Relaxed surfaces of CaAlBO4 (Ccc2)

Miller indices refer to the conventional cell with roughly a = 8.3 Å, b = 15.2 Å, c = 5.8 Å. A slab's termination, or an adsorbate's site, needn't be the most stable one. Unless it was free, the lattice is the bulk crystal's, which may come from another functional.

A (010) slab (8 Al, 8 B, 8 Ca and 32 O atoms), relaxed in r2SCAN:
56
Lattice="5.7504 0 0 0 8.2584 0 0 0 28.4882" pbc="T T F"
O 3.409 0.947 7.652
O 0.534 7.311 7.652
Ca 5.742 1.158 8.19
Ca 2.867 7.101 8.19
B 3.15 2.114 8.279
B 0.275 6.144 8.279
O 4.233 2.948 8.548
O 1.358 5.31 8.548
O 1.878 2.503 8.705
O 4.753 5.756 8.705
Al 1.601 3.978 9.687
Al 4.476 4.281 9.687
O 0.029 0.305 10.292
O 2.904 7.953 10.292
O 0.136 3.856 10.621
O 3.011 4.402 10.621
Al 1.492 0.122 11.199
Al 4.367 8.137 11.199
O 1.764 1.574 12.188
O 4.639 6.685 12.188
O 4.139 1.228 12.311
O 1.263 7.03 12.311
B 3.015 1.963 12.627
B 0.14 6.295 12.627
Ca 5.683 2.973 12.8
Ca 2.807 5.286 12.8
O 3.197 3.076 13.38
O 0.321 5.183 13.38
O 0.321 3.076 15.108
O 3.197 5.183 15.108
Ca 2.807 2.973 15.689
Ca 5.683 5.286 15.689
B 0.14 1.963 15.861
B 3.015 6.295 15.861
O 1.263 1.228 16.177
O 4.139 7.03 16.177
O 4.639 1.574 16.3
O 1.764 6.685 16.3
Al 4.367 0.122 17.289
Al 1.492 8.137 17.289
O 3.011 3.856 17.867
O 0.136 4.402 17.867
O 2.904 0.305 18.196
O 0.029 7.953 18.196
Al 4.476 3.978 18.801
Al 1.601 4.281 18.801
O 4.753 2.503 19.783
O 1.878 5.756 19.783
O 1.358 2.948 19.94
O 4.233 5.31 19.94
B 0.275 2.114 20.21
B 3.15 6.144 20.21
Ca 2.867 1.158 20.298
Ca 5.742 7.101 20.298
O 0.534 0.947 20.836
O 3.409 7.311 20.836
